Relaxed structures from a DFT study of gaseous GaMeEt; name: ethyl(methyl)gallium

They can include metastable forms and fragments. An ion may have rearranged or come apart. Learned potentials proposed many of the starting structures.

The neutral form of GaMeEt (3 C, 1 Ga and 8 H atoms, doublet), relaxed in ωB97X-D3(BJ):
12
pbc="F F F"
Ga 0.406 -0.68 0.855
C -0.111 0.201 2.569
H 0.306 1.214 2.591
H 0.229 -0.338 3.453
H -1.202 0.29 2.608
C 0.269 -0.482 -2.153
C -0.121 0.22 -0.853
H 1.353 -0.61 -2.225
H -0.056 0.079 -3.035
H -0.175 -1.479 -2.215
H -1.208 0.36 -0.792
H 0.313 1.227 -0.804

The cation of GaMeEt (3 C, 1 Ga and 8 H atoms, charge +1, singlet), relaxed in ωB97X-D3(BJ):
12
pbc="F F F"
Ga -0.211 0.324 0.743
C -0.036 0.092 2.629
H 0.512 0.936 3.055
H 0.507 -0.833 2.838
H -1.027 0.039 3.087
C 0.372 -0.579 -1.939
C -0.365 0.525 -1.16
H 1.444 -0.582 -1.733
H 0.244 -0.404 -3.008
H -0.025 -1.572 -1.719
H -1.436 0.537 -1.39
H 0.022 1.52 -1.404

The anion of GaMeEt (3 C, 1 Ga and 8 H atoms, charge -1, singlet), relaxed in ωB97X-D3(BJ):
12
pbc="F F F"
Ga 0.928 -0.647 1.001
C -0.238 0.444 2.352
H -0.138 1.517 2.13
H 0.032 0.288 3.403
H -1.301 0.188 2.227
C 0.408 -0.529 -2.034
C -0.113 -0.008 -0.695
H 1.453 -0.232 -2.188
H -0.161 -0.184 -2.912
H 0.401 -1.626 -2.053
H -1.164 -0.304 -0.55
H -0.107 1.094 -0.682
